Relaxed structures from a DFT study of atomic Cl adsorbed on α-cristobalite SiO2(101) with 4.9 Si-CH3 per nm²

They can include metastable forms and reference structures, such as a clean host or a free molecule. Learned potentials proposed many of the starting structures, and made any amorphous part.

A slab (C8ClH32O56Si32, net moment 1 μB), relaxed in r2SCAN+rVV10 with the first 40 atoms held:
129
Lattice="12.8567 0 0 -2.0524 12.6918 0 0 0 26" pbc="T T F"
H 7.08 2.814 5
H 3.353 5.987 5
H -0.375 9.16 5
H 8.755 12.333 5
H 1.73 0.184 5.474
H 10.859 3.357 5.474
H 7.132 6.53 5.474
H 3.405 9.703 5.474
O 5.86 1.102 6.332
O 2.133 4.275 6.332
O 11.262 7.448 6.332
O 7.535 10.621 6.332
Si 6.589 2.542 6.355
Si 2.862 5.715 6.355
Si -0.866 8.888 6.355
Si 8.264 12.061 6.355
Si 2.254 0.294 6.843
O 9.267 0.518 6.773
Si 11.383 3.467 6.843
O 5.539 3.691 6.773
Si 7.656 6.64 6.843
O 1.812 6.864 6.773
Si 3.929 9.813 6.843
O 10.941 10.037 6.773
O 0 2.816 6.898
O 9.129 5.989 6.898
O 5.402 9.162 6.898
O 1.675 12.335 6.898
Si 5.232 0.017 7.345
O 2.383 1.84 7.29
Si 1.505 3.19 7.345
O 11.512 5.013 7.29
Si 10.634 6.363 7.345
O 7.785 8.186 7.29
Si 6.907 9.536 7.345
O 4.058 11.358 7.29
O 7.806 2.577 7.414
O 4.078 5.75 7.414
O 0.351 8.923 7.414
O 9.48 12.096 7.414
Si 9.103 1.719 7.842
Si 5.375 4.892 7.84
Si 1.647 8.066 7.839
Si 10.778 11.239 7.842
O 10.408 2.673 7.865
O 6.679 5.848 7.866
O 2.955 9.016 7.866
O -0.774 12.191 7.865
O 5.275 0.634 8.841
O 1.548 3.807 8.84
O 10.679 6.977 8.842
O 6.95 10.147 8.844
O 8.894 1.116 9.32
O 5.166 4.294 9.321
O 1.427 7.47 9.318
O 10.568 10.638 9.322
Si 4.748 0.355 10.342
Si 1.025 3.528 10.342
Si 10.156 6.699 10.344
Si 6.436 9.883 10.348
O 0.276 2.099 10.36
O 9.402 5.274 10.364
O 5.69 8.445 10.379
O 1.959 11.612 10.361
O 11.017 0.583 10.811
Si 9.554 1.264 10.786
O 3.706 1.504 10.779
O 7.292 3.757 10.809
Si 5.821 4.418 10.79
O -0.011 4.686 10.777
O 3.549 6.934 10.786
Si 2.079 7.614 10.784
O 9.12 7.862 10.773
O -0.164 10.105 10.809
Si -1.628 10.785 10.788
O 5.39 11.03 10.78
O 9.707 2.815 11.221
O 5.962 5.975 11.235
O 2.251 9.161 11.228
O -1.476 12.335 11.225
Si 12.504 0.974 11.344
Si 8.778 4.144 11.346
Si 5.035 7.297 11.304
Si 1.322 10.493 11.345
O 5.969 0.391 11.406
O 2.244 3.561 11.407
O 11.368 6.729 11.416
O 7.649 9.911 11.415
O 8.588 0.51 11.837
O 4.864 3.659 11.834
O 1.124 6.861 11.835
O 10.266 10.031 11.84
Si 3.55 2.708 11.866
Si -0.171 5.884 11.866
Si 8.966 9.061 11.858
Si 5.23 12.24 11.858
C 12.415 1.548 13.094
C 8.692 4.707 13.099
C 4.906 7.881 13.065
C 1.232 11.065 13.096
H 11.586 2.249 13.208
H 7.861 5.404 13.225
H 4.168 8.666 13.216
H 0.394 11.756 13.212
H 0.468 2.054 13.42
H 9.603 5.21 13.426
H 2.135 11.583 13.42
C 3.374 2.083 13.586
C -0.326 5.261 13.588
H 4.45 6.916 13.562
H 5.819 8.103 13.613
C 8.787 8.429 13.578
C 5.058 11.609 13.579
H 2.57 1.354 13.688
H 11.738 4.522 13.701
H 7.997 7.683 13.665
H 4.224 10.916 13.689
H 12.234 0.704 13.763
H 8.515 3.857 13.762
H 1.063 10.218 13.765
H 4.304 1.605 13.899
H 0.618 4.8 13.888
H 9.72 7.96 13.896
H 5.973 11.088 13.872
H 3.181 2.915 14.268
H -0.522 6.085 14.278
H 8.57 9.244 14.271
H 4.907 12.434 14.279
Cl 3.651 5.872 14.69

A slab (C8ClH32O56Si32, net moment 1 μB), relaxed in r2SCAN+rVV10 with the first 40 atoms held:
129
Lattice="12.8567 0 0 -2.0524 12.6918 0 0 0 26" pbc="T T F"
H 7.08 2.814 5
H 3.353 5.987 5
H -0.375 9.16 5
H 8.755 12.333 5
H 1.73 0.184 5.474
H 10.859 3.357 5.474
H 7.132 6.53 5.474
H 3.405 9.703 5.474
O 5.86 1.102 6.332
O 2.133 4.275 6.332
O 11.262 7.448 6.332
O 7.535 10.621 6.332
Si 6.589 2.542 6.355
Si 2.862 5.715 6.355
Si -0.866 8.888 6.355
Si 8.264 12.061 6.355
Si 2.254 0.294 6.843
O 9.267 0.518 6.773
Si 11.383 3.467 6.843
O 5.539 3.691 6.773
Si 7.656 6.64 6.843
O 1.812 6.864 6.773
Si 3.929 9.813 6.843
O 10.941 10.037 6.773
O 0 2.816 6.898
O 9.129 5.989 6.898
O 5.402 9.162 6.898
O 1.675 12.335 6.898
Si 5.232 0.017 7.345
O 2.383 1.84 7.29
Si 1.505 3.19 7.345
O 11.512 5.013 7.29
Si 10.634 6.363 7.345
O 7.785 8.186 7.29
Si 6.907 9.536 7.345
O 4.058 11.358 7.29
O 7.806 2.577 7.414
O 4.078 5.75 7.414
O 0.351 8.923 7.414
O 9.48 12.096 7.414
Si 9.103 1.719 7.841
Si 5.375 4.893 7.839
Si 1.649 8.066 7.842
Si 10.778 11.239 7.841
O 10.406 2.675 7.866
O 6.682 5.843 7.866
O 2.954 9.018 7.865
O -0.775 12.192 7.865
O 5.276 0.634 8.841
O 1.55 3.804 8.842
O 10.677 6.974 8.844
O 6.949 10.153 8.841
O 8.894 1.121 9.322
O 5.153 4.297 9.318
O 1.439 7.465 9.322
O 10.569 10.635 9.32
Si 4.753 0.355 10.343
Si 1.027 3.526 10.344
Si 10.163 6.71 10.348
Si 6.423 9.874 10.342
O 0.273 2.1 10.363
O 9.417 5.272 10.379
O 5.686 8.439 10.361
O 1.951 11.618 10.36
O 11.019 0.585 10.81
Si 9.549 1.245 10.791
O 3.716 1.513 10.777
O 7.276 3.76 10.784
Si 5.806 4.441 10.784
O -0.009 4.689 10.773
O 3.563 6.932 10.809
Si 2.099 7.612 10.788
O 9.117 7.858 10.78
O -0.165 10.102 10.81
Si -1.629 10.783 10.786
O 5.38 11.023 10.78
O 9.688 2.803 11.236
O 5.979 5.987 11.228
O 2.25 9.162 11.225
O -1.475 12.334 11.221
Si 12.506 0.971 11.346
Si 8.761 4.124 11.304
Si 5.049 7.319 11.346
Si 1.322 10.493 11.344
O 5.971 0.388 11.407
O 2.238 3.555 11.417
O 11.376 6.737 11.415
O 7.644 9.91 11.406
O 8.591 0.485 11.834
O 4.851 3.688 11.835
O 1.136 6.857 11.84
O 10.262 10.029 11.837
Si 3.556 2.711 11.866
Si -0.163 5.888 11.858
Si 8.957 9.067 11.858
Si 5.224 12.226 11.866
C 12.421 1.535 13.1
C 8.628 4.709 13.064
C 4.959 7.892 13.096
C 1.233 11.067 13.094
H 11.59 2.232 13.225
H 7.887 5.494 13.21
H 4.123 8.584 13.212
H 0.405 11.769 13.207
H 0.475 2.038 13.425
H 5.863 8.409 13.421
H 2.143 11.571 13.421
C 3.403 2.087 13.588
H 8.173 3.744 13.56
H 9.538 4.934 13.614
C -0.344 5.256 13.578
C 8.786 8.435 13.579
C 5.048 11.603 13.587
H 2.609 1.349 13.702
H 11.719 4.515 13.666
H 7.951 7.743 13.689
H 4.245 10.873 13.689
H 12.243 0.686 13.763
H 4.789 7.045 13.765
H 1.05 10.223 13.763
H 4.347 1.623 13.885
H 0.587 4.782 13.895
H 9.7 7.912 13.87
H 5.979 11.126 13.901
H 3.211 2.911 14.279
H -0.556 6.073 14.271
H 8.637 9.259 14.279
H 4.854 12.435 14.267
Cl 7.375 2.697 14.686

A slab (C8ClH32O56Si32, net moment 1 μB), relaxed in r2SCAN+rVV10 with the first 40 atoms held:
129
Lattice="12.8567 0 0 -2.0524 12.6918 0 0 0 26" pbc="T T F"
H 7.08 2.814 5
H 3.353 5.987 5
H -0.375 9.16 5
H 8.755 12.333 5
H 1.73 0.184 5.474
H 10.859 3.357 5.474
H 7.132 6.53 5.474
H 3.405 9.703 5.474
O 5.86 1.102 6.332
O 2.133 4.275 6.332
O 11.262 7.448 6.332
O 7.535 10.621 6.332
Si 6.589 2.542 6.355
Si 2.862 5.715 6.355
Si -0.866 8.888 6.355
Si 8.264 12.061 6.355
Si 2.254 0.294 6.843
O 9.267 0.518 6.773
Si 11.383 3.467 6.843
O 5.539 3.691 6.773
Si 7.656 6.64 6.843
O 1.812 6.864 6.773
Si 3.929 9.813 6.843
O 10.941 10.037 6.773
O 0 2.816 6.898
O 9.129 5.989 6.898
O 5.402 9.162 6.898
O 1.675 12.335 6.898
Si 5.232 0.017 7.345
O 2.383 1.84 7.29
Si 1.505 3.19 7.345
O 11.512 5.013 7.29
Si 10.634 6.363 7.345
O 7.785 8.186 7.29
Si 6.907 9.536 7.345
O 4.058 11.358 7.29
O 7.806 2.577 7.414
O 4.078 5.75 7.414
O 0.351 8.923 7.414
O 9.48 12.096 7.414
Si 9.102 1.72 7.839
Si 5.376 4.893 7.842
Si 1.649 8.066 7.841
Si 10.778 11.238 7.84
O 10.41 2.67 7.866
O 6.681 5.845 7.865
O 2.953 9.019 7.865
O -0.776 12.194 7.866
O 5.278 0.631 8.842
O 1.548 3.8 8.845
O 10.676 6.98 8.841
O 6.95 10.153 8.841
O 8.882 1.123 9.318
O 5.166 4.292 9.322
O 1.44 7.462 9.32
O 10.568 10.64 9.321
Si 4.753 0.354 10.343
Si 1.033 3.538 10.349
Si 10.15 6.702 10.342
Si 6.427 9.875 10.342
O 0.286 2.101 10.382
O 9.413 5.267 10.361
O 5.678 8.446 10.361
O 1.946 11.62 10.363
O 11.003 0.588 10.788
Si 9.533 1.269 10.785
O 3.718 1.517 10.772
O 7.29 3.759 10.809
Si 5.826 4.44 10.787
O -0.011 4.687 10.78
O 3.562 6.929 10.811
Si 2.099 7.611 10.786
O 9.108 7.852 10.779
O -0.164 10.103 10.81
Si -1.634 10.765 10.79
O 5.391 11.034 10.777
O 9.706 2.816 11.227
O 5.978 5.99 11.224
O 2.252 9.162 11.22
O -1.492 12.322 11.235
Si 12.489 0.95 11.306
Si 8.776 4.147 11.345
Si 5.049 7.32 11.344
Si 1.323 10.49 11.345
O 5.964 0.383 11.417
O 2.247 3.566 11.415
O 11.371 6.739 11.407
O 7.645 9.908 11.407
O 8.577 0.517 11.835
O 4.863 3.686 11.84
O 1.132 6.859 11.837
O 10.265 10.006 11.834
Si 3.564 2.716 11.858
Si -0.172 5.895 11.858
Si 8.951 9.054 11.866
Si 5.23 12.23 11.866
C 12.359 1.531 13.068
C 8.685 4.719 13.097
C 4.961 7.893 13.095
C 1.238 11.054 13.099
H 11.625 2.321 13.219
H 7.849 5.41 13.213
H 4.131 8.593 13.209
H 0.408 11.752 13.224
H 9.589 5.236 13.421
H 5.87 8.4 13.421
H 2.15 11.554 13.426
H 11.898 0.568 13.562
H 0.416 1.748 13.618
C 3.386 2.083 13.577
C -0.344 5.263 13.578
C 8.775 8.429 13.585
C 5.075 11.607 13.588
H 2.595 1.339 13.666
H 11.679 4.57 13.687
H 7.973 7.699 13.687
H 4.283 10.867 13.7
H 8.516 3.872 13.765
H 4.781 7.048 13.764
H 1.058 10.204 13.762
H 4.319 1.612 13.894
H 0.57 4.742 13.871
H 9.707 7.951 13.899
H 6.019 11.146 13.888
H 3.171 2.899 14.271
H -0.496 6.087 14.279
H 8.582 9.259 14.268
H 4.878 12.43 14.278
Cl 9.032 12.224 14.691

A slab (C8ClH32O56Si32, net moment 1 μB), relaxed in r2SCAN+rVV10 with the first 40 atoms held:
129
Lattice="12.8567 0 0 -2.0524 12.6918 0 0 0 26" pbc="T T F"
H 7.08 2.814 5
H 3.353 5.987 5
H -0.375 9.16 5
H 8.755 12.333 5
H 1.73 0.184 5.474
H 10.859 3.357 5.474
H 7.132 6.53 5.474
H 3.405 9.703 5.474
O 5.86 1.102 6.332
O 2.133 4.275 6.332
O 11.262 7.448 6.332
O 7.535 10.621 6.332
Si 6.589 2.542 6.355
Si 2.862 5.715 6.355
Si -0.866 8.888 6.355
Si 8.264 12.061 6.355
Si 2.254 0.294 6.843
O 9.267 0.518 6.773
Si 11.383 3.467 6.843
O 5.539 3.691 6.773
Si 7.656 6.64 6.843
O 1.812 6.864 6.773
Si 3.929 9.813 6.843
O 10.941 10.037 6.773
O 0 2.816 6.898
O 9.129 5.989 6.898
O 5.402 9.162 6.898
O 1.675 12.335 6.898
Si 5.232 0.017 7.345
O 2.383 1.84 7.29
Si 1.505 3.19 7.345
O 11.512 5.013 7.29
Si 10.634 6.363 7.345
O 7.785 8.186 7.29
Si 6.907 9.536 7.345
O 4.058 11.358 7.29
O 7.806 2.577 7.414
O 4.078 5.75 7.414
O 0.351 8.923 7.414
O 9.48 12.096 7.414
Si 9.103 1.719 7.843
Si 5.375 4.892 7.84
Si 1.649 8.066 7.842
Si 10.777 11.239 7.841
O 10.408 2.673 7.865
O 6.679 5.847 7.867
O 2.955 9.017 7.865
O -0.774 12.191 7.864
O 5.28 0.63 8.84
O 1.548 3.804 8.842
O 10.668 6.98 8.841
O 6.951 10.166 8.835
O 8.891 1.126 9.325
O 5.156 4.298 9.322
O 1.453 7.461 9.324
O 10.562 10.64 9.32
Si 4.739 0.372 10.338
Si 1.013 3.538 10.341
Si 10.137 6.71 10.342
O 5.673 8.458 10.32
Si 6.422 9.899 10.333
O 0.26 2.112 10.372
O 9.391 5.279 10.368
O 1.919 11.646 10.373
O 3.716 1.553 10.738
O 11 0.598 10.828
Si 9.535 1.273 10.798
O 7.271 3.767 10.821
Si 5.806 4.435 10.791
O -0.019 4.708 10.758
Si 2.076 7.637 10.802
O 9.1 7.868 10.775
O -0.183 10.112 10.819
Si -1.647 10.792 10.791
O 5.374 11.044 10.762
O 3.551 6.96 10.86
O 9.682 2.824 11.24
O 5.963 5.999 11.211
O 2.235 9.187 11.213
O -1.493 12.344 11.224
Si 5.059 7.328 11.278
O 5.95 0.4 11.411
Si 12.491 0.982 11.354
O 2.225 3.577 11.415
Si 8.76 4.157 11.355
O 11.356 6.748 11.407
O 7.631 9.919 11.401
Si 1.301 10.511 11.353
O 8.564 0.515 11.84
O 4.835 3.706 11.849
O 1.113 6.872 11.842
O 10.243 10.039 11.838
Si 3.54 2.723 11.853
Si -0.188 5.898 11.852
Si 8.941 9.07 11.862
Si 5.21 12.238 11.859
C 12.414 1.547 13.108
C 8.659 4.743 13.1
C 1.218 11.053 13.113
H 11.6 2.265 13.227
H 7.852 5.472 13.197
Cl 5.091 8.022 13.204
H 0.357 11.707 13.261
H 0.478 2.028 13.44
H 9.578 5.221 13.44
H 2.109 11.595 13.431
C 3.363 2.034 13.548
H 2.869 5.554 13.455
H 2.595 1.262 13.593
C -0.372 5.251 13.564
C 8.762 8.454 13.584
H 4.232 10.853 13.646
C 5.023 11.599 13.572
H 11.654 4.552 13.65
H 7.902 7.797 13.7
H 12.212 0.701 13.769
H 8.44 3.908 13.77
H 1.098 10.185 13.765
H 4.308 1.585 13.863
H 0.538 4.728 13.866
H 9.661 7.909 13.879
H 5.954 11.124 13.891
H 3.107 2.821 14.261
H -0.537 6.069 14.27
H 8.639 9.294 14.271
H 4.803 12.413 14.266
C 3.216 5.487 14.475
H 4.214 5.132 14.678
H 2.61 5.882 15.276

A slab (C8ClH32O56Si32, net moment 1 μB), relaxed in r2SCAN+rVV10 with the first 40 atoms held:
129
Lattice="12.8567 0 0 -2.0524 12.6918 0 0 0 26" pbc="T T F"
H 7.08 2.814 5
H 3.353 5.987 5
H -0.375 9.16 5
H 8.755 12.333 5
H 1.73 0.184 5.474
H 10.859 3.357 5.474
H 7.132 6.53 5.474
H 3.405 9.703 5.474
O 5.86 1.102 6.332
O 2.133 4.275 6.332
O 11.262 7.448 6.332
O 7.535 10.621 6.332
Si 6.589 2.542 6.355
Si 2.862 5.715 6.355
Si -0.866 8.888 6.355
Si 8.264 12.061 6.355
Si 2.254 0.294 6.843
O 9.267 0.518 6.773
Si 11.383 3.467 6.843
O 5.539 3.691 6.773
Si 7.656 6.64 6.843
O 1.812 6.864 6.773
Si 3.929 9.813 6.843
O 10.941 10.037 6.773
O 0 2.816 6.898
O 9.129 5.989 6.898
O 5.402 9.162 6.898
O 1.675 12.335 6.898
Si 5.232 0.017 7.345
O 2.383 1.84 7.29
Si 1.505 3.19 7.345
O 11.512 5.013 7.29
Si 10.634 6.363 7.345
O 7.785 8.186 7.29
Si 6.907 9.536 7.345
O 4.058 11.358 7.29
O 7.806 2.577 7.414
O 4.078 5.75 7.414
O 0.351 8.923 7.414
O 9.48 12.096 7.414
Si 9.103 1.719 7.841
Si 5.376 4.893 7.84
Si 1.648 8.066 7.839
Si 10.778 11.238 7.842
O 10.408 2.673 7.865
O 6.679 5.848 7.866
O 2.955 9.016 7.866
O -0.774 12.191 7.864
O 5.276 0.631 8.842
O 1.548 3.807 8.841
O 10.678 6.979 8.841
O 6.95 10.153 8.841
O 8.893 1.118 9.321
O 5.166 4.295 9.322
O 1.429 7.467 9.318
O 10.57 10.637 9.322
Si 4.753 0.357 10.344
Si 1.021 3.529 10.341
Si 10.152 6.703 10.342
Si 6.431 9.891 10.344
O 0.276 2.099 10.36
O 9.397 5.277 10.363
O 5.68 8.457 10.368
O 1.955 11.619 10.373
O 11.014 0.587 10.81
Si 9.551 1.268 10.787
O 3.717 1.52 10.77
O 7.286 3.761 10.819
Si 5.82 4.431 10.79
O -0.016 4.686 10.774
O 3.55 6.933 10.791
Si 2.08 7.615 10.784
O 9.117 7.865 10.773
O -0.164 10.107 10.813
Si -1.629 10.785 10.789
O 5.391 11.041 10.778
O 9.705 2.82 11.219
O 5.97 5.991 11.222
O 2.25 9.161 11.226
O -1.479 12.336 11.225
Si 12.502 0.974 11.344
Si 8.777 4.148 11.346
Si 5.037 7.311 11.303
O 5.97 0.399 11.411
O 2.238 3.564 11.409
O 11.366 6.733 11.412
O 7.645 9.914 11.411
Si 1.321 10.494 11.356
O 8.586 0.519 11.839
O 4.851 3.69 11.841
O 1.128 6.854 11.835
O 10.263 10.032 11.84
Si 3.551 2.715 11.859
Si -0.175 5.886 11.861
Si 8.961 9.065 11.858
Si 5.23 12.244 11.865
C 12.413 1.548 13.095
C 8.694 4.715 13.099
C 4.907 7.884 13.08
H 4.094 8.623 13.057
C 1.229 11.057 13.107
H 11.591 2.257 13.206
H 7.872 5.424 13.219
H 0.41 11.77 13.219
H 0.47 2.043 13.424
H 9.609 5.21 13.426
H 2.145 11.54 13.447
H 5.81 8.34 13.481
C 3.381 2.085 13.578
C -0.337 5.263 13.584
C 8.775 8.436 13.578
C 5.065 11.615 13.584
H 2.578 1.355 13.677
H 11.715 4.536 13.694
H 4.628 7.009 13.673
H 7.968 7.709 13.669
H 4.256 10.895 13.706
H 12.221 0.705 13.762
H 8.506 3.87 13.764
H 1.036 10.209 13.767
H 4.311 1.6 13.884
H 0.595 4.782 13.886
H 9.7 7.947 13.893
H 5.993 11.125 13.886
H 3.188 2.905 14.273
H -0.522 6.089 14.274
H 8.578 9.256 14.271
H 4.887 12.439 14.279
Cl 3.38 8.591 15.31
